Relaxed structures from a DFT study of the bcc Mo(110) / 3.6 O atoms per nm² / bcc Mo(110) junction

They can include metastable forms and reference structures, such as a clean host or a free molecule. Learned potentials proposed many of the starting structures, and made any amorphous part.

The stack (79 Mo and 2 O atoms), relaxed in r2SCAN under constraints:
81
Lattice="7.7178 0 0 2.5726 7.2764 0 0 0 34" pbc="T T F"
Mo 3.859 0 6.5
Mo 1.286 0.91 6.5
Mo 6.432 1.819 6.5
Mo 3.859 2.729 6.5
Mo 1.286 3.638 6.5
Mo 6.432 4.548 6.5
Mo 3.859 5.457 6.5
Mo 9.004 6.367 6.5
Mo 0 0 8.728
Mo 5.145 0.91 8.728
Mo 2.573 1.819 8.728
Mo 7.718 2.729 8.728
Mo 5.145 3.638 8.728
Mo 2.573 4.548 8.728
Mo 7.718 5.457 8.728
Mo 5.145 6.367 8.728
Mo 6.437 1.818 10.95
Mo 3.856 5.455 10.949
Mo 3.861 0.002 10.958
Mo 1.287 0.909 10.958
Mo 3.859 2.727 10.957
Mo 9.002 3.634 10.956
Mo 6.431 4.554 10.955
Mo 9 6.374 10.96
Mo 7.71 0.008 13.187
Mo 5.132 0.904 13.2
Mo 2.558 1.821 13.201
Mo 7.716 2.737 13.185
Mo 5.157 3.62 13.156
Mo 2.561 4.553 13.179
Mo 7.725 5.461 13.194
Mo 5.15 6.385 13.192
Mo 3.886 5.37 15.281
Mo 3.867 0.012 15.387
Mo 6.45 1.895 15.412
Mo 3.85 2.743 15.416
Mo 9 3.642 15.423
Mo 6.436 4.586 15.412
Mo 1.261 0.941 15.478
Mo 8.986 6.431 15.479
O 2.965 6.537 16.707
Mo 5.416 1.171 17.624
Mo 2.582 1.897 17.691
Mo 7.782 2.801 17.662
Mo 5.14 3.714 17.656
Mo 2.479 4.592 17.671
Mo 7.657 5.5 17.698
Mo 4.707 6.359 17.668
O 6.427 7.244 17.866
Mo 3.864 0.044 19.928
Mo 1.268 0.98 19.924
Mo 6.457 1.871 19.904
Mo 3.86 2.805 19.91
Mo 9.005 3.7 19.896
Mo 6.413 4.582 19.92
Mo 3.833 5.523 19.946
Mo 9.02 6.419 19.911
Mo 7.717 0.056 22.143
Mo 5.139 0.967 22.144
Mo 2.568 1.872 22.122
Mo 7.715 2.788 22.148
Mo 5.145 3.688 22.141
Mo 2.568 4.596 22.147
Mo 7.724 5.515 22.124
Mo 5.152 6.426 22.15
Mo 3.86 0.053 24.365
Mo 1.288 0.963 24.365
Mo 6.433 1.873 24.365
Mo 3.86 2.782 24.365
Mo 9.006 3.692 24.365
Mo 6.433 4.601 24.365
Mo 3.86 5.511 24.365
Mo 9.006 6.42 24.365
Mo 7.719 0.053 26.593
Mo 5.147 0.963 26.593
Mo 2.574 1.873 26.593
Mo 7.719 2.782 26.593
Mo 5.147 3.692 26.593
Mo 2.574 4.601 26.593
Mo 7.719 5.511 26.593
Mo 5.147 6.42 26.593

The stack (79 Mo and 2 O atoms), relaxed in r2SCAN under constraints:
81
Lattice="7.7178 0 0 2.5726 7.2764 0 0 0 34" pbc="T T F"
Mo 3.859 0 6.5
Mo 1.286 0.91 6.5
Mo 6.432 1.819 6.5
Mo 3.859 2.729 6.5
Mo 1.286 3.638 6.5
Mo 6.432 4.548 6.5
Mo 3.859 5.457 6.5
Mo 9.004 6.367 6.5
Mo 0 0 8.728
Mo 5.145 0.91 8.728
Mo 2.573 1.819 8.728
Mo 7.718 2.729 8.728
Mo 5.145 3.638 8.728
Mo 2.573 4.548 8.728
Mo 7.718 5.457 8.728
Mo 5.145 6.367 8.728
Mo 3.86 0.001 10.956
Mo 1.292 0.901 10.959
Mo 6.433 1.817 10.958
Mo 3.858 2.729 10.957
Mo 1.285 3.637 10.955
Mo 6.432 4.548 10.957
Mo 3.857 5.459 10.952
Mo 9.011 6.359 10.959
Mo 5.152 0.894 13.174
Mo 2.57 1.804 13.194
Mo 7.731 2.717 13.175
Mo 5.135 3.652 13.17
Mo 2.587 4.542 13.199
Mo 7.734 5.455 13.193
Mo 5.145 6.352 13.199
Mo 2.582 7.264 13.201
Mo 6.39 1.877 15.305
Mo 3.895 0.009 15.408
Mo 3.862 2.69 15.414
Mo 8.983 3.607 15.41
Mo 6.468 4.534 15.415
Mo 3.897 5.401 15.422
Mo 1.315 0.859 15.468
Mo 9.042 6.328 15.466
O 7.26 0.65 16.724
O 3.896 5.407 17.638
Mo 5.354 0.878 17.675
Mo 2.655 1.79 17.687
Mo 7.676 2.526 17.674
Mo 5.161 3.618 17.663
Mo 2.298 4.324 17.673
Mo 7.718 5.369 17.687
Mo 5.449 6.553 17.675
Mo 1.334 0.866 19.923
Mo 6.476 1.758 19.946
Mo 3.909 2.67 19.908
Mo 1.288 3.565 19.913
Mo 6.472 4.482 19.91
Mo 3.873 5.439 19.872
Mo 9.034 6.307 19.924
Mo 6.502 7.25 19.912
Mo 2.602 1.767 22.126
Mo 5.174 3.6 22.129
Mo 2.62 4.501 22.131
Mo 7.758 5.414 22.126
Mo 5.176 6.309 22.131
Mo 2.61 7.225 22.129
Mo 5.179 0.864 22.154
Mo 7.753 2.684 22.154
Mo 1.319 0.866 24.362
Mo 6.464 1.776 24.362
Mo 3.891 2.685 24.362
Mo 1.319 3.595 24.362
Mo 6.464 4.504 24.362
Mo 3.891 5.414 24.362
Mo 9.037 6.323 24.362
Mo 6.464 7.233 24.362
Mo 5.178 0.866 26.59
Mo 2.605 1.776 26.59
Mo 7.75 2.685 26.59
Mo 5.178 3.595 26.59
Mo 2.605 4.504 26.59
Mo 7.75 5.414 26.59
Mo 5.178 6.323 26.59
Mo 2.605 7.233 26.59

The stack (78 Mo and 2 O atoms), relaxed in r2SCAN under constraints:
80
Lattice="7.7178 0 0 2.5726 7.2764 0 0 0 34" pbc="T T F"
Mo 3.859 0 6.5
Mo 1.286 0.91 6.5
Mo 6.432 1.819 6.5
Mo 3.859 2.729 6.5
Mo 1.286 3.638 6.5
Mo 6.432 4.548 6.5
Mo 3.859 5.457 6.5
Mo 9.004 6.367 6.5
Mo 0 0 8.728
Mo 5.145 0.91 8.728
Mo 2.573 1.819 8.728
Mo 7.718 2.729 8.728
Mo 5.145 3.638 8.728
Mo 2.573 4.548 8.728
Mo 7.718 5.457 8.728
Mo 5.145 6.367 8.728
Mo 1.28 0.905 10.962
Mo 6.428 1.822 10.957
Mo 3.85 2.723 10.957
Mo 1.285 3.636 10.957
Mo 6.426 4.544 10.955
Mo 3.86 5.452 10.957
Mo 9 6.365 10.951
Mo 6.43 7.275 10.957
Mo 0.012 0.008 13.178
Mo 5.14 0.91 13.183
Mo 2.58 1.824 13.198
Mo 7.718 2.734 13.183
Mo 5.142 3.636 13.204
Mo 2.57 4.544 13.182
Mo 7.712 5.453 13.184
Mo 5.15 6.366 13.183
Mo 1.315 0.928 15.438
Mo 6.435 1.788 15.362
Mo 8.991 3.622 15.398
Mo 6.38 4.512 15.419
Mo 3.831 5.472 15.362
Mo 9.013 6.373 15.393
Mo 6.412 7.268 15.398
Mo 3.862 2.732 15.469
Mo 0.054 0.036 17.573
Mo 5.074 1.044 17.577
O 3.878 2.742 17.579
Mo 7.649 2.784 17.576
Mo 2.671 4.436 17.576
O 6.192 4.378 17.574
Mo 7.872 5.566 17.579
Mo 5.178 6.281 17.575
Mo 1.32 0.932 19.719
Mo 3.862 2.733 19.675
Mo 6.379 4.512 19.733
Mo 6.44 1.785 19.792
Mo 8.987 3.625 19.761
Mo 3.828 5.477 19.793
Mo 9.016 6.375 19.76
Mo 6.413 7.265 19.76
Mo 5.141 3.636 21.95
Mo 0.011 0.008 21.979
Mo 5.14 0.912 21.973
Mo 2.582 1.825 21.962
Mo 7.718 2.734 21.973
Mo 2.573 4.543 21.974
Mo 7.71 5.452 21.972
Mo 5.15 6.366 21.973
Mo 1.284 0.908 24.197
Mo 6.43 1.818 24.197
Mo 3.857 2.727 24.197
Mo 9.002 3.637 24.197
Mo 6.43 4.546 24.197
Mo 3.857 5.456 24.197
Mo 9.002 6.366 24.197
Mo 6.43 7.275 24.197
Mo 5.143 0.908 26.425
Mo 2.571 1.818 26.425
Mo 7.716 2.727 26.425
Mo 5.143 3.637 26.425
Mo 2.571 4.546 26.425
Mo 7.716 5.456 26.425
Mo 5.143 6.366 26.425
Mo 10.288 7.275 26.425

One of the parted halves (47 Mo and 1 O atoms), relaxed in r2SCAN with the first 16 atoms held:
48
Lattice="7.7178 0 0 2.5726 7.2764 0 0 0 34" pbc="T T F"
Mo 3.859 0 6.5
Mo 1.286 0.91 6.5
Mo 6.432 1.819 6.5
Mo 3.859 2.729 6.5
Mo 1.286 3.638 6.5
Mo 6.432 4.548 6.5
Mo 3.859 5.457 6.5
Mo 9.004 6.367 6.5
Mo 0 0 8.728
Mo 5.145 0.91 8.728
Mo 2.573 1.819 8.728
Mo 7.718 2.729 8.728
Mo 5.145 3.638 8.728
Mo 2.573 4.548 8.728
Mo 7.718 5.457 8.728
Mo 5.145 6.367 8.728
Mo 3.856 5.461 10.946
Mo 3.859 0 10.962
Mo 1.287 0.907 10.961
Mo 6.433 1.817 10.951
Mo 3.861 2.731 10.953
Mo 1.286 3.637 10.962
Mo 6.429 4.546 10.953
Mo 9.007 6.365 10.962
Mo 7.716 0.002 13.193
Mo 5.138 0.907 13.182
Mo 2.566 1.811 13.187
Mo 7.72 2.732 13.182
Mo 5.146 3.64 13.179
Mo 2.571 4.541 13.193
Mo 7.729 5.463 13.187
Mo 5.15 6.365 13.192
Mo 1.287 0.921 15.444
Mo 6.451 1.788 15.421
Mo 3.875 2.713 15.428
Mo 1.298 3.64 15.413
Mo 6.443 4.527 15.427
Mo 3.837 5.483 15.426
Mo 8.998 6.369 15.443
Mo 6.424 7.262 15.416
Mo 2.615 1.862 17.505
Mo 2.552 4.478 17.507
Mo 7.666 5.425 17.508
Mo 5.21 6.36 17.504
Mo 5.156 0.885 17.587
Mo 7.729 2.711 17.591
Mo 5.125 3.669 17.563
O 6.153 2.205 18.708

One of the parted halves (32 Mo and 1 O atoms), relaxed in r2SCAN with the first 16 atoms held:
33
Lattice="7.7178 0 0 2.5726 7.2764 0 0 0 34" pbc="T T F"
Mo 1.367 0.791 24.331
Mo 6.512 1.701 24.331
Mo 3.94 2.611 24.331
Mo 1.367 3.52 24.331
Mo 6.512 4.43 24.331
Mo 3.94 5.339 24.331
Mo 9.085 6.249 24.331
Mo 6.512 7.158 24.331
Mo 5.226 0.791 26.559
Mo 2.653 1.701 26.559
Mo 7.799 2.611 26.559
Mo 5.226 3.52 26.559
Mo 2.653 4.43 26.559
Mo 7.799 5.339 26.559
Mo 5.226 6.249 26.559
Mo 2.653 7.158 26.559
O 7.436 0.391 18.752
Mo 1.368 0.756 19.891
Mo 6.473 1.755 19.935
Mo 9.118 6.236 19.889
Mo 3.942 2.571 19.963
Mo 1.371 3.554 19.976
Mo 6.549 4.416 19.961
Mo 4.01 5.237 19.981
Mo 6.48 7.165 19.979
Mo 5.235 0.781 22.084
Mo 2.662 1.693 22.114
Mo 7.808 2.602 22.083
Mo 5.221 3.524 22.115
Mo 2.649 4.426 22.088
Mo 7.801 5.325 22.113
Mo 5.235 6.255 22.088
Mo 2.654 7.155 22.084

One of the parted halves (39 Mo and 1 O atoms), relaxed in r2SCAN with the first 16 atoms held:
40
Lattice="7.7178 0 0 2.5726 7.2764 0 0 0 34" pbc="T T F"
Mo 3.859 0 6.5
Mo 1.286 0.91 6.5
Mo 6.432 1.819 6.5
Mo 3.859 2.729 6.5
Mo 1.286 3.638 6.5
Mo 6.432 4.548 6.5
Mo 3.859 5.457 6.5
Mo 9.004 6.367 6.5
Mo 0 0 8.728
Mo 5.145 0.91 8.728
Mo 2.573 1.819 8.728
Mo 7.718 2.729 8.728
Mo 5.145 3.638 8.728
Mo 2.573 4.548 8.728
Mo 7.718 5.457 8.728
Mo 5.145 6.367 8.728
Mo 6.425 1.818 10.949
Mo 1.288 3.644 10.949
Mo 1.283 0.914 10.958
Mo 3.852 2.723 10.955
Mo 6.432 4.549 10.952
Mo 3.859 5.451 10.959
Mo 9.013 6.372 10.956
Mo 6.436 7.275 10.958
Mo 7.713 0.003 13.206
Mo 5.137 0.895 13.183
Mo 2.571 1.831 13.208
Mo 7.736 2.699 13.192
Mo 5.159 3.623 13.197
Mo 2.585 4.55 13.18
Mo 7.731 5.438 13.196
Mo 5.123 6.396 13.193
Mo 3.893 2.767 15.273
Mo 6.402 4.587 15.332
Mo 3.843 5.381 15.276
Mo 8.958 6.34 15.274
Mo 6.502 7.267 15.271
Mo 6.445 1.802 15.353
Mo 1.293 3.623 15.359
O 7.427 3.134 16.476

One of the parted halves (40 Mo and 1 O atoms), relaxed in r2SCAN with the first 16 atoms held:
41
Lattice="7.7178 0 0 2.5726 7.2764 0 0 0 34" pbc="T T F"
Mo 1.367 0.791 24.331
Mo 6.512 1.701 24.331
Mo 3.94 2.611 24.331
Mo 1.367 3.52 24.331
Mo 6.512 4.43 24.331
Mo 3.94 5.339 24.331
Mo 9.085 6.249 24.331
Mo 6.512 7.158 24.331
Mo 5.226 0.791 26.559
Mo 2.653 1.701 26.559
Mo 7.799 2.611 26.559
Mo 5.226 3.52 26.559
Mo 2.653 4.43 26.559
Mo 7.799 5.339 26.559
Mo 5.226 6.249 26.559
Mo 2.653 7.158 26.559
O 0.994 1.317 16.522
Mo 2.647 1.662 17.664
Mo 7.755 2.672 17.711
Mo 5.228 3.48 17.738
Mo 7.836 5.328 17.736
Mo 2.691 7.152 17.662
Mo 5.2 0.798 17.754
Mo 2.656 4.46 17.754
Mo 5.293 6.157 17.763
Mo 1.37 0.786 19.845
Mo 6.519 1.689 19.849
Mo 1.378 3.512 19.848
Mo 3.95 2.605 19.878
Mo 6.509 4.431 19.881
Mo 3.935 5.336 19.852
Mo 9.084 6.236 19.878
Mo 6.521 7.164 19.852
Mo 5.226 0.794 22.109
Mo 2.656 1.702 22.101
Mo 7.802 2.607 22.097
Mo 5.222 3.52 22.098
Mo 2.653 4.431 22.109
Mo 7.798 5.342 22.099
Mo 5.225 6.253 22.103
Mo 2.652 7.155 22.102

One of the parted halves (47 Mo and 2 O atoms), relaxed in r2SCAN with the first 16 atoms held:
49
Lattice="7.7178 0 0 2.5726 7.2764 0 0 0 34" pbc="T T F"
Mo 3.859 0 6.5
Mo 1.286 0.91 6.5
Mo 6.432 1.819 6.5
Mo 3.859 2.729 6.5
Mo 1.286 3.638 6.5
Mo 6.432 4.548 6.5
Mo 3.859 5.457 6.5
Mo 9.004 6.367 6.5
Mo 0 0 8.728
Mo 5.145 0.91 8.728
Mo 2.573 1.819 8.728
Mo 7.718 2.729 8.728
Mo 5.145 3.638 8.728
Mo 2.573 4.548 8.728
Mo 7.718 5.457 8.728
Mo 5.145 6.367 8.728
Mo 6.433 1.817 10.946
Mo 3.857 5.46 10.946
Mo 3.859 0 10.959
Mo 1.284 0.909 10.966
Mo 3.862 2.731 10.958
Mo 1.286 3.638 10.959
Mo 6.429 4.545 10.957
Mo 9.007 6.368 10.966
Mo 0.001 0 13.194
Mo 5.135 0.908 13.19
Mo 2.563 1.812 13.173
Mo 7.722 2.738 13.19
Mo 5.146 3.638 13.181
Mo 2.569 4.538 13.19
Mo 7.729 5.465 13.173
Mo 5.156 6.368 13.19
Mo 3.859 0 15.387
Mo 1.298 0.921 15.443
Mo 6.452 1.789 15.426
Mo 3.865 2.734 15.447
Mo 1.287 3.638 15.382
Mo 6.427 4.543 15.446
Mo 3.839 5.487 15.426
Mo 8.993 6.355 15.443
Mo 2.616 1.854 17.487
Mo 7.674 5.422 17.486
Mo 5.139 0.881 17.59
Mo 7.745 2.724 17.594
Mo 5.147 3.64 17.605
Mo 2.543 4.55 17.594
Mo 5.149 6.395 17.59
O 6.178 2.175 18.71
O 4.111 5.101 18.71

One of the parted halves (32 Mo atoms), relaxed in r2SCAN with the first 16 atoms held:
32
Lattice="7.7178 0 0 2.5726 7.2764 0 0 0 34" pbc="T T F"
Mo 1.367 0.791 24.331
Mo 6.512 1.701 24.331
Mo 3.94 2.611 24.331
Mo 1.367 3.52 24.331
Mo 6.512 4.43 24.331
Mo 3.94 5.339 24.331
Mo 9.085 6.249 24.331
Mo 6.512 7.158 24.331
Mo 5.226 0.791 26.559
Mo 2.653 1.701 26.559
Mo 7.799 2.611 26.559
Mo 5.226 3.52 26.559
Mo 2.653 4.43 26.559
Mo 7.799 5.339 26.559
Mo 5.226 6.249 26.559
Mo 2.653 7.158 26.559
Mo 1.367 0.792 19.967
Mo 6.511 1.701 19.967
Mo 3.94 2.611 19.967
Mo 1.366 3.52 19.967
Mo 6.513 4.43 19.967
Mo 3.939 5.339 19.967
Mo 9.085 6.249 19.967
Mo 6.511 7.158 19.967
Mo 5.225 0.791 22.099
Mo 2.654 1.701 22.099
Mo 7.798 2.61 22.099
Mo 5.226 3.521 22.099
Mo 2.653 4.429 22.099
Mo 7.799 5.34 22.099
Mo 5.225 6.249 22.099
Mo 2.654 7.159 22.099

One of the parted halves (39 Mo and 2 O atoms), relaxed in r2SCAN with the first 16 atoms held:
41
Lattice="7.7178 0 0 2.5726 7.2764 0 0 0 34" pbc="T T F"
Mo 1.367 0.791 24.331
Mo 6.512 1.701 24.331
Mo 3.94 2.611 24.331
Mo 1.367 3.52 24.331
Mo 6.512 4.43 24.331
Mo 3.94 5.339 24.331
Mo 9.085 6.249 24.331
Mo 6.512 7.158 24.331
Mo 5.226 0.791 26.559
Mo 2.653 1.701 26.559
Mo 7.799 2.611 26.559
Mo 5.226 3.52 26.559
Mo 2.653 4.43 26.559
Mo 7.799 5.339 26.559
Mo 5.226 6.249 26.559
Mo 2.653 7.158 26.559
O 1.78 2.852 16.53
O 6.176 2.198 16.561
Mo 7.808 2.701 17.54
Mo 5.273 0.815 17.718
Mo 5.168 3.601 17.749
Mo 2.639 4.328 17.702
Mo 2.781 1.617 17.774
Mo 7.698 5.391 17.813
Mo 5.256 6.237 17.792
Mo 1.361 0.822 19.824
Mo 1.389 3.528 19.847
Mo 6.531 1.679 19.865
Mo 3.961 2.612 19.861
Mo 6.518 4.41 19.868
Mo 3.913 5.392 19.89
Mo 9.085 6.265 19.855
Mo 6.51 7.141 19.922
Mo 5.219 0.791 22.114
Mo 2.639 1.698 22.098
Mo 7.799 2.617 22.106
Mo 5.229 3.518 22.116
Mo 2.655 4.427 22.1
Mo 7.813 5.336 22.105
Mo 5.222 6.244 22.097
Mo 2.647 7.169 22.106

One of the parted halves (47 Mo and 1 O atoms), relaxed in r2SCAN with the first 16 atoms held:
48
Lattice="7.7178 0 0 2.5726 7.2764 0 0 0 34" pbc="T T F"
Mo 3.859 0 6.5
Mo 1.286 0.91 6.5
Mo 6.432 1.819 6.5
Mo 3.859 2.729 6.5
Mo 1.286 3.638 6.5
Mo 6.432 4.548 6.5
Mo 3.859 5.457 6.5
Mo 9.004 6.367 6.5
Mo 0 0 8.728
Mo 5.145 0.91 8.728
Mo 2.573 1.819 8.728
Mo 7.718 2.729 8.728
Mo 5.145 3.638 8.728
Mo 2.573 4.548 8.728
Mo 7.718 5.457 8.728
Mo 5.145 6.367 8.728
Mo 6.434 1.815 10.946
Mo 3.859 0 10.962
Mo 1.284 0.911 10.962
Mo 3.862 2.731 10.953
Mo 1.286 3.639 10.962
Mo 6.43 4.546 10.953
Mo 3.857 5.459 10.951
Mo 9.004 6.37 10.961
Mo 5.14 0.911 13.192
Mo 2.562 1.813 13.187
Mo 7.719 2.735 13.192
Mo 5.145 3.637 13.179
Mo 2.57 4.544 13.182
Mo 7.725 5.466 13.187
Mo 5.152 6.369 13.182
Mo 2.574 7.274 13.193
Mo 3.866 0.015 15.416
Mo 1.292 0.907 15.444
Mo 6.453 1.793 15.426
Mo 3.848 2.749 15.427
Mo 8.993 3.637 15.413
Mo 6.416 4.563 15.428
Mo 3.84 5.489 15.421
Mo 9.003 6.355 15.444
Mo 5.081 0.916 17.504
Mo 2.624 1.851 17.508
Mo 7.738 2.798 17.507
Mo 7.675 5.415 17.505
Mo 5.165 3.608 17.564
Mo 2.56 4.565 17.591
Mo 5.133 6.391 17.587
O 4.138 5.069 18.708

One of the parted halves (32 Mo and 1 O atoms), relaxed in r2SCAN with the first 16 atoms held:
33
Lattice="7.7178 0 0 2.5726 7.2764 0 0 0 34" pbc="T T F"
Mo 1.367 0.791 24.331
Mo 6.512 1.701 24.331
Mo 3.94 2.611 24.331
Mo 1.367 3.52 24.331
Mo 6.512 4.43 24.331
Mo 3.94 5.339 24.331
Mo 9.085 6.249 24.331
Mo 6.512 7.158 24.331
Mo 5.226 0.791 26.559
Mo 2.653 1.701 26.559
Mo 7.799 2.611 26.559
Mo 5.226 3.52 26.559
Mo 2.653 4.43 26.559
Mo 7.799 5.339 26.559
Mo 5.226 6.249 26.559
Mo 2.653 7.158 26.559
O 4.864 1.301 18.752
Mo 6.513 1.665 19.891
Mo 3.9 2.665 19.935
Mo 6.546 7.145 19.889
Mo 1.334 0.798 19.979
Mo 1.369 3.48 19.962
Mo 6.516 4.464 19.977
Mo 3.976 5.325 19.961
Mo 9.156 6.146 19.982
Mo 5.227 0.787 22.084
Mo 2.662 1.691 22.084
Mo 7.807 2.602 22.114
Mo 5.235 3.512 22.083
Mo 2.649 4.433 22.115
Mo 7.794 5.335 22.088
Mo 5.228 6.235 22.113
Mo 2.663 7.164 22.088
